Relaxed structures: Y2NiAl4Si2

In Y2NiAl4Si2, one Ni atom in 4 was replaced by Co or Pd. All runs used one cell of 36 atoms, in which the atoms and the lattice relaxed.

Y2NiAl4Si2 (C2/m), relaxed in r2SCAN:
{"group": "C2/m", "cell": {"a": 5.799, "b": 5.799, "c": 10.021, "beta": 106.82}, "sites": [["Al", "8j", 0.1821, 0.25, 0.8641], ["Ni", "2a", 0, 0, 0], ["Si", "4i", 0.1593, 0.5, 0.3187], ["Y", "4i", 0.187, 0, 0.3743]]}

Y2NiAl4Si2 (C2/m), relaxed in PBEsol:
{"group": "C2/m", "cell": {"a": 5.763, "b": 5.763, "c": 9.968, "beta": 106.8}, "sites": [["Al", "8j", 0.1815, 0.25, 0.8629], ["Ni", "2a", 0, 0, 0], ["Si", "4i", 0.1605, 0.5, 0.3211], ["Y", "4i", 0.1873, 0, 0.3749]]}

Y2NiAl4Si2 (C2/m), relaxed in HSE06:
{"group": "C2/m", "cell": {"a": 5.787, "b": 5.788, "c": 10.017, "beta": 106.79}, "sites": [["Al", "8j", 0.1821, 0.25, 0.864], ["Ni", "2a", 0, 0, 0], ["Si", "4i", 0.1597, 0.5, 0.3196], ["Y", "4i", 0.1873, 0, 0.3748]]}

Co substituting for Ni in Y2NiAl4Si2 (C2/m), 1 in 4, relaxed in r2SCAN:
{"group": "C2/m", "cell": {"a": 11.58, "b": 11.581, "c": 10.041, "beta": 106.75}, "sites": [["Al", "8j", 0.0899, 0.1235, 0.8657], ["Al", "8j", 0.0913, 0.3747, 0.8645], ["Al", "8j", 0.1571, 0.1236, 0.1342], ["Al", "8j", 0.1592, 0.3747, 0.1356], ["Co", "2a", 0, 0, 0], ["Ni", "2b", 0, 0.5, 0], ["Ni", "4e", 0.25, 0.25, 0], ["Si", "4i", 0.1699, 0.5, 0.6812], ["Si", "4i", 0.1705, 0, 0.6806], ["Si", "8j", 0.0799, 0.2503, 0.3195], ["Y", "4i", 0.0935, 0, 0.3736], ["Y", "4i", 0.0936, 0.5, 0.3747], ["Y", "8j", 0.1567, 0.2501, 0.6269]]}

Co substituting for Ni in Y2NiAl4Si2 (C2/m), 1 in 4, relaxed in PBEsol:
{"group": "C2/m", "cell": {"a": 11.505, "b": 11.506, "c": 9.989, "beta": 106.73}, "sites": [["Al", "8j", 0.0897, 0.1236, 0.8644], ["Al", "8j", 0.091, 0.3747, 0.8632], ["Al", "8j", 0.1575, 0.1236, 0.1355], ["Al", "8j", 0.1595, 0.3748, 0.1369], ["Co", "2a", 0, 0, 0], ["Ni", "2b", 0, 0.5, 0], ["Ni", "4e", 0.25, 0.25, 0], ["Si", "4i", 0.1694, 0.5, 0.6787], ["Si", "4i", 0.1698, 0, 0.6782], ["Si", "8j", 0.0805, 0.2502, 0.3219], ["Y", "4i", 0.0937, 0, 0.3744], ["Y", "4i", 0.0938, 0.5, 0.3754], ["Y", "8j", 0.1565, 0.2501, 0.6261]]}

Co substituting for Ni in Y2NiAl4Si2 (C2/m), 1 in 4, relaxed in HSE06:
{"group": "C2/m", "cell": {"a": 11.552, "b": 11.554, "c": 10.034, "beta": 106.72}, "sites": [["Al", "8j", 0.0897, 0.1233, 0.8658], ["Al", "8j", 0.0914, 0.3747, 0.8644], ["Al", "8j", 0.1568, 0.1233, 0.1342], ["Al", "8j", 0.1593, 0.3747, 0.1357], ["Co", "2a", 0, 0, 0], ["Ni", "2b", 0, 0.5, 0], ["Ni", "4e", 0.25, 0.25, 0], ["Si", "4i", 0.1697, 0.5, 0.6802], ["Si", "4i", 0.1702, 0, 0.6797], ["Si", "8j", 0.0801, 0.2503, 0.3204], ["Y", "4i", 0.0936, 0, 0.3741], ["Y", "4i", 0.0937, 0.5, 0.375], ["Y", "8j", 0.1566, 0.2501, 0.6266]]}

Pd substituting for Ni in Y2NiAl4Si2 (C2/m), 1 in 4, relaxed in r2SCAN:
{"group": "C2/m", "cell": {"a": 11.655, "b": 11.656, "c": 10.048, "beta": 106.86}, "sites": [["Al", "8j", 0.0906, 0.3752, 0.8641], ["Al", "8j", 0.0937, 0.1285, 0.8607], ["Al", "8j", 0.1587, 0.3753, 0.1361], ["Al", "8j", 0.1633, 0.1286, 0.1391], ["Ni", "2b", 0, 0.5, 0], ["Ni", "4e", 0.25, 0.25, 0], ["Pd", "2a", 0, 0, 0], ["Si", "4i", 0.1697, 0.5, 0.681], ["Si", "4i", 0.1705, 0, 0.6799], ["Si", "8j", 0.0797, 0.2506, 0.3188], ["Y", "4i", 0.0933, 0, 0.3726], ["Y", "4i", 0.0937, 0.5, 0.3748], ["Y", "8j", 0.156, 0.2501, 0.6241]]}

Pd substituting for Ni in Y2NiAl4Si2 (C2/m), 1 in 4, relaxed in PBEsol:
{"group": "C2/m", "cell": {"a": 11.58, "b": 11.581, "c": 9.996, "beta": 106.84}, "sites": [["Al", "8j", 0.0904, 0.3752, 0.863], ["Al", "8j", 0.0933, 0.1284, 0.8593], ["Al", "8j", 0.159, 0.3753, 0.1372], ["Al", "8j", 0.1635, 0.1285, 0.1405], ["Ni", "2b", 0, 0.5, 0], ["Ni", "4e", 0.25, 0.25, 0], ["Pd", "2a", 0, 0, 0], ["Si", "4i", 0.1691, 0.5, 0.6785], ["Si", "4i", 0.1698, 0, 0.6774], ["Si", "8j", 0.0804, 0.2505, 0.3212], ["Y", "4i", 0.0935, 0, 0.3734], ["Y", "4i", 0.0938, 0.5, 0.3753], ["Y", "8j", 0.1558, 0.2501, 0.6235]]}

Pd substituting for Ni in Y2NiAl4Si2 (C2/m), 1 in 4, relaxed in HSE06:
{"group": "C2/m", "cell": {"a": 11.632, "b": 11.634, "c": 10.042, "beta": 106.83}, "sites": [["Al", "8j", 0.0906, 0.3752, 0.8641], ["Al", "8j", 0.0936, 0.1285, 0.8606], ["Al", "8j", 0.1587, 0.3753, 0.1362], ["Al", "8j", 0.1632, 0.1286, 0.1392], ["Ni", "2b", 0, 0.5, 0], ["Ni", "4e", 0.25, 0.25, 0], ["Pd", "2a", 0, 0, 0], ["Si", "4i", 0.1694, 0.5, 0.6801], ["Si", "4i", 0.1703, 0, 0.6788], ["Si", "8j", 0.08, 0.2506, 0.3199], ["Y", "4i", 0.0933, 0, 0.3729], ["Y", "4i", 0.0938, 0.5, 0.3753], ["Y", "8j", 0.1559, 0.2501, 0.6238]]}
